Relaxed surfaces of Ba3W2O9 (R-3c)

Miller indices refer to the conventional cell with roughly a = 10.1 Å, c = 14.0 Å. A slab's termination, or an adsorbate's site, needn't be the most stable one. Unless it was free, the lattice is the bulk crystal's, which may come from another functional.

A (01-12) slab (12 Ba, 36 O and 8 W atoms), relaxed in r2SCAN+rVV10:
56
Lattice="7.4427 0 0 0 10.1035 0 0 0 26.5115" pbc="T T F"
O 5.51 1.031 7.92
O 1.789 4.02 7.92
O 2.966 6.636 8.709
O 6.687 8.519 8.709
Ba 2.962 1.667 8.919
Ba 6.684 3.385 8.919
W 2.388 5.054 9.261
W 6.109 10.101 9.261
O 0.3 0.843 9.553
O 4.021 4.209 9.553
O 0.546 5.705 9.728
O 4.267 9.45 9.728
Ba 5.2 6.838 10.53
Ba 1.478 8.317 10.53
O 5.27 1.532 10.585
O 1.549 3.52 10.585
O 2.554 5.764 11.273
O 6.275 9.391 11.273
O 2.794 0.829 11.44
O 6.515 4.223 11.44
W 4.41 0.029 11.701
W 0.689 5.022 11.701
Ba 0.125 1.636 12.288
Ba 3.847 3.416 12.288
O 0.186 6.679 12.251
O 3.907 8.476 12.251
O 5.032 0.801 13.214
O 1.311 4.251 13.214
O 4.962 5.853 13.297
O 1.24 9.303 13.297
Ba 2.426 6.688 14.224
Ba 6.147 8.468 14.224
O 2.365 1.628 14.26
O 6.087 3.424 14.26
W 5.584 5.081 14.81
W 1.862 10.074 14.81
O 7.2 5.881 15.072
O 3.479 9.275 15.072
O 7.44 0.712 15.238
O 3.719 4.34 15.238
O 4.724 6.584 15.927
O 1.003 8.571 15.927
Ba 4.795 1.786 15.982
Ba 1.073 3.266 15.982
O 2.006 0.654 16.783
O 5.727 4.398 16.783
O 2.251 5.895 16.958
O 5.973 9.261 16.958
W 0.164 0.002 17.25
W 3.885 5.05 17.25
Ba 7.032 6.719 17.593
Ba 3.311 8.436 17.593
O 7.028 1.585 17.802
O 3.307 3.467 17.802
O 4.484 6.083 18.592
O 0.763 9.072 18.592

A (10-14) slab (24 Ba, 72 O and 16 W atoms), relaxed in r2SCAN+rVV10 with the first 56 atoms held:
112
Lattice="10.1035 0 0 0 12.5489 0 0 0 30.6715" pbc="T T F"
O 9.296 4.237 12.167
O 0.808 10.512 12.167
W 0 5.845 12.361
W 0 12.119 12.361
O 6.688 2.784 12.587
O 3.415 9.059 12.587
Ba 1.666 2.793 12.661
Ba 8.437 9.068 12.661
O 4.223 1.484 13.102
O 5.88 7.758 13.102
O 9.366 1.298 13.254
O 0.737 7.572 13.254
O 1.474 0.111 13.724
Ba 6.771 0.111 13.724
Ba 3.332 6.385 13.724
O 8.629 6.385 13.724
O 0.737 5.198 14.195
O 9.366 11.472 14.195
O 5.88 5.012 14.346
O 4.223 11.287 14.346
Ba 8.437 3.702 14.787
Ba 1.666 9.977 14.787
O 3.415 3.711 14.861
O 6.688 9.986 14.861
W 0 0.651 15.087
W 0 6.925 15.087
O 0.808 2.259 15.281
O 9.296 8.533 15.281
O 5.86 2.377 15.39
O 4.244 8.651 15.39
W 5.052 3.985 15.584
W 5.052 10.259 15.584
O 8.467 0.924 15.81
O 1.636 7.199 15.81
Ba 3.386 0.933 15.884
Ba 6.718 7.208 15.884
O 9.275 5.898 16.325
O 0.829 12.172 16.325
O 4.315 5.712 16.477
O 5.789 11.986 16.477
Ba 1.72 4.525 16.947
O 6.526 4.525 16.947
O 3.577 10.799 16.947
Ba 8.384 10.799 16.947
O 4.315 3.338 17.418
O 5.789 9.612 17.418
O 9.275 3.152 17.569
O 0.829 9.426 17.569
Ba 6.718 1.842 18.01
Ba 3.386 8.117 18.01
O 1.636 1.851 18.085
O 8.467 8.126 18.085
W 5.052 5.065 18.31
W 5.052 11.339 18.31
O 4.244 0.398 18.504
O 5.86 6.673 18.504
O 4.354 2.477 7.834
O 5.75 8.752 7.834
O 6.753 0.978 8.571
O 3.351 7.253 8.571
O 5.804 6.112 9.009
O 4.299 12.387 9.009
W 5.077 1.463 9.077
W 5.026 7.738 9.077
Ba 3.69 4.61 9.321
Ba 6.413 10.885 9.321
O 5.867 3.138 10.074
O 4.237 9.412 10.074
O 3.638 2.037 10.497
O 6.466 8.311 10.497
Ba 8.197 1.93 10.582
Ba 1.906 8.204 10.582
O 0.789 0.627 11.133
O 5.803 0.781 11.078
O 9.314 6.901 11.133
O 4.301 7.056 11.078
Ba 6.647 5.671 11.548
Ba 3.456 11.946 11.548
O 1.601 5.521 11.555
O 8.503 11.795 11.555
W 5.046 2.519 11.862
W 5.057 8.793 11.862
O 4.239 4.143 12.054
O 5.864 10.418 12.054
O 9.291 0.492 18.617
O 0.812 6.767 18.617
W 10.098 2.117 18.809
W 0.006 8.391 18.809
Ba 8.508 5.239 19.124
O 3.451 5.389 19.116
Ba 1.596 11.513 19.124
O 6.653 11.664 19.116
O 5.841 4.009 19.538
O 4.262 10.283 19.538
O 0.751 3.854 19.594
O 9.353 10.129 19.594
Ba 3.145 2.706 20.09
Ba 6.958 8.98 20.09
O 8.689 2.599 20.175
O 1.414 8.873 20.175
O 0.815 1.498 20.598
O 9.289 7.772 20.598
Ba 8.742 0.025 21.351
Ba 1.362 6.3 21.351
W 0.026 3.172 21.595
W 10.078 9.447 21.595
O 9.351 4.798 21.662
O 0.753 11.072 21.662
O 1.701 3.657 22.1
O 8.402 9.932 22.1
O 9.406 2.158 22.837
O 0.698 8.433 22.837

A (11-26) slab (30 Ba, 90 O and 20 W atoms), relaxed in r2SCAN+rVV10 with the first 70 atoms held:
140
Lattice="12.5489 0 0 4.4142 15.4942 0 0 0 29.6401" pbc="T T F"
O 6.37 13.213 12.103
O 4.184 7.177 12.316
O 2.85 9.678 12.308
O 6.858 2.158 12.412
O 5.671 4.419 12.412
O 13.945 12.316 12.439
O 12.645 14.834 12.448
O 1.77 2.781 13.025
O 13.132 5.042 13.025
O 11.759 7.86 12.989
O 10.458 10.379 12.997
O 3.257 0.023 13.12
O 9.005 13.017 13.129
O 8.045 4.224 13.332
O 5.485 9.482 13.333
Ba 9.54 1.75 13.411
Ba 6.858 6.86 13.411
Ba 4.175 12.074 13.434
W 7.398 13.766 13.487
W 13.672 13.766 13.487
O 15.28 14.597 13.465
O 4.71 2.486 14.073
W 6.318 3.317 14.052
W 12.592 3.317 14.052
Ba 3.266 5.009 14.105
Ba 13.132 10.224 14.127
Ba 10.449 15.334 14.127
O 14.505 7.602 14.205
O 11.945 12.86 14.207
O 12.319 1.566 14.418
O 10.984 4.067 14.409
O 9.531 6.704 14.541
O 8.231 9.223 14.55
O 6.858 12.041 14.513
O 5.671 14.302 14.513
O 7.345 2.249 15.09
O 6.044 4.767 15.099
O 14.319 12.664 15.127
O 13.132 14.925 15.127
O 4.591 7.405 15.231
O 3.257 9.906 15.222
O 13.619 3.87 15.435
O 8.045 14.106 15.433
Ba 2.443 1.248 15.513
Ba 12.309 6.463 15.535
Ba 9.54 11.632 15.513
W 2.983 8.155 15.588
W 9.258 8.155 15.588
O 10.866 8.985 15.567
Ba 8.718 4.612 16.229
Ba 6.035 9.722 16.229
O 4.71 12.369 16.175
W 6.318 13.199 16.153
W 12.592 13.199 16.153
Ba 15.815 14.891 16.206
O 10.091 1.99 16.307
O 7.531 7.248 16.308
O 12.319 11.448 16.52
O 10.984 13.949 16.511
O 5.117 1.093 16.643
O 2.443 6.429 16.615
O 13.805 8.69 16.615
O 3.816 3.611 16.652
O 9.905 7.052 17.228
O 8.718 9.313 17.228
O 7.345 12.131 17.192
O 6.044 14.65 17.201
O 12.726 1.793 17.332
O 11.391 4.294 17.324
O 13.619 13.752 17.537
O 10.768 9.072 7.858
O 4.522 10.421 8.137
O 6.014 7.923 8.371
O 13.404 8.761 8.993
O 12.278 11.259 9.072
Ba 8.65 8.053 9.185
W 5.533 9.455 9.209
W 11.782 9.513 9.223
O 7.158 10.229 9.304
Ba 14.931 10.728 9.702
O 6.249 3.395 9.997
Ba 5.069 6.067 10.048
O 3.85 8.495 10.022
O 12.645 4.942 10.326
O 11.208 7.835 10.319
O 1.516 2.339 10.41
O 10.111 10.096 10.363
O 7.706 5.566 10.937
O 4.945 10.594 10.893
O 9.029 3.123 11.015
O 6.205 8.357 11.022
W 7.408 3.795 11.314
W 13.621 3.843 11.309
O 2.717 4.677 11.264
Ba 13.848 7.373 11.299
O 12.468 9.825 11.338
Ba 11.321 12.231 11.315
Ba 4.191 2.37 11.439
W 4.462 8.926 11.937
W 10.729 8.914 11.945
Ba 7.582 10.522 11.945
Ba 10.42 5.405 12.033
O 9.101 8.096 11.964
Ba 0.608 0.491 12.14
O 11.971 2.922 12.125
O 3.605 8.55 17.515
Ba 14.967 10.981 17.5
Ba 5.156 6.067 17.607
Ba 7.993 0.949 17.695
W 11.114 2.546 17.703
W 4.846 2.557 17.695
O 6.474 3.376 17.676
Ba 11.384 9.102 18.201
O 3.108 1.646 18.302
Ba 1.728 4.098 18.341
W 14.503 7.628 18.331
W 8.167 7.676 18.326
Ba 8.669 14.735 18.325
O 12.859 6.794 18.376
O 9.371 3.115 18.618
O 6.547 8.348 18.625
O 10.63 0.877 18.747
O 7.869 5.905 18.703
O 14.059 9.132 19.23
O 5.465 1.375 19.277
O 4.367 3.637 19.322
O 2.931 6.529 19.314
O 11.725 2.977 19.618
Ba 10.507 5.404 19.592
O 9.327 8.077 19.643
Ba 0.644 0.743 19.938
O 8.417 1.242 20.336
W 3.794 1.958 20.417
W 10.042 2.016 20.431
Ba 6.926 3.418 20.455
O 3.297 0.213 20.568
O 2.171 2.71 20.647
O 9.561 3.549 21.269
O 11.053 1.051 21.503
O 4.808 2.399 21.783

A (10-11) slab (12 Ba, 36 O and 8 W atoms), relaxed in r2SCAN+rVV10:
56
Lattice="7.4427 0 0 -0.5849 7.4197 0 0 0 31.6762" pbc="T T F"
O 2.161 6.245 7.924
O 0.859 3.92 9.118
O -0.471 6.311 9.217
Ba 4.644 0.149 9.363
W 1.358 5.613 9.358
O 2.069 0.138 10.34
O 6.981 1.438 10.266
O 2.953 5.29 10.315
Ba 5.802 4.118 10.364
W -0.375 7.367 11.013
O 0.448 5.452 11.43
O 5.44 6.558 11.409
O 4.368 1.794 11.501
Ba 1.791 2.985 11.591
O 0.719 0.498 12.665
Ba 2.604 6.632 12.749
O 6.588 2.997 12.781
O 4.127 4.099 12.942
W 4.99 2.219 13.168
O 5.486 0.649 13.903
Ba 6.375 5.557 13.93
O 3.125 1.986 13.953
O 1.641 4.267 14.032
W 3.244 3.907 14.799
O 5.127 3.094 15.062
Ba 0.38 1.93 15.245
O 3.867 5.541 15.24
O 1.19 6.926 15.288
Ba 4.138 0.773 16.432
O 2.743 3.197 16.388
O 0.066 4.581 16.436
O 6.249 7.029 16.615
W 0.689 6.216 16.877
O 2.292 5.856 17.644
O 1.393 0.717 17.723
Ba 5.001 4.566 17.746
O 6.475 2.054 17.773
W 6.971 0.484 18.509
O -0.194 6.024 18.734
Ba 1.329 3.491 18.927
O 4.787 7.126 18.895
O 3.799 2.205 19.011
Ba 2.142 7.138 20.085
O 0.15 0.909 20.176
O 3.486 4.671 20.246
O 5.936 3.565 20.268
W 4.308 2.756 20.663
O 2.449 2.566 21.336
Ba 5.574 6.005 21.312
O 4.979 1.265 21.41
O 0.98 4.833 21.361
Ba -0.126 2.555 22.313
W 2.575 4.51 22.318
O 4.404 3.812 22.459
O 3.074 6.203 22.558
O 1.772 3.878 23.753

A (01-12) slab (18 Ba, 54 O and 12 W atoms), relaxed in r2SCAN+rVV10 with the first 40 atoms held:
84
Lattice="7.4427 0 0 0 10.1035 0 0 0 31.9457" pbc="T T F"
Ba 0.109 1.666 12.331
Ba 3.83 3.386 12.331
O 0.168 6.688 12.286
O 3.89 8.467 12.286
O 5.015 0.808 13.177
O 1.293 4.244 13.177
O 4.98 5.86 13.334
O 1.258 9.296 13.334
O 2.383 1.636 14.226
O 6.105 3.415 14.226
Ba 2.443 6.718 14.181
Ba 6.164 8.437 14.181
W 1.894 0 14.824
W 5.615 5.052 14.824
O 7.201 5.88 15.095
O 3.48 9.275 15.095
O 7.425 0.737 15.18
O 3.704 4.315 15.18
Ba 4.705 1.72 15.973
Ba 0.983 3.332 15.973
O 4.705 6.526 15.973
O 0.983 8.629 15.973
O 1.984 0.737 16.766
O 5.705 4.315 16.766
O 2.208 5.88 16.851
O 5.93 9.275 16.851
W 0.073 0 17.122
W 3.794 5.052 17.122
O 7.026 1.636 17.72
O 3.305 3.415 17.72
Ba 6.966 6.718 17.765
Ba 3.245 8.437 17.765
O 4.43 5.86 18.611
O 0.708 9.296 18.611
O 4.395 0.808 18.769
O 0.673 4.244 18.769
Ba 1.858 1.666 19.615
Ba 5.579 3.386 19.615
O 1.798 6.688 19.66
O 5.52 8.467 19.66
O 5.497 1.019 7.914
O 1.776 4.033 7.914
O 2.947 6.641 8.719
O 6.668 8.515 8.719
Ba 2.95 1.668 8.922
Ba 6.672 3.384 8.922
W 6.101 0.002 9.264
W 2.38 5.05 9.264
O 0.291 0.839 9.549
O 4.013 4.213 9.549
O 0.529 5.721 9.733
O 4.25 9.434 9.733
Ba 5.173 6.832 10.521
Ba 1.451 8.323 10.521
O 5.256 1.522 10.568
O 1.535 3.53 10.568
O 2.54 5.777 11.277
O 6.261 9.378 11.277
O 2.772 0.812 11.43
O 6.494 4.24 11.43
W 4.387 0.008 11.687
W 0.666 5.044 11.687
W 5.022 0.008 20.258
W 1.3 5.044 20.258
O 6.637 0.812 20.516
O 2.916 4.24 20.516
O 6.869 5.777 20.669
O 3.148 9.378 20.669
O 4.153 1.522 21.377
O 0.432 3.53 21.377
Ba 4.237 6.832 21.425
Ba 0.515 8.323 21.425
O 1.438 5.721 22.213
O 5.159 9.434 22.213
O 1.675 0.839 22.396
O 5.397 4.213 22.396
W 3.308 0.002 22.682
W 7.03 5.05 22.682
Ba 6.459 1.668 23.023
Ba 2.737 3.384 23.023
O 6.462 6.641 23.227
O 2.741 8.515 23.227
O 3.912 1.019 24.032
O 0.191 4.033 24.032
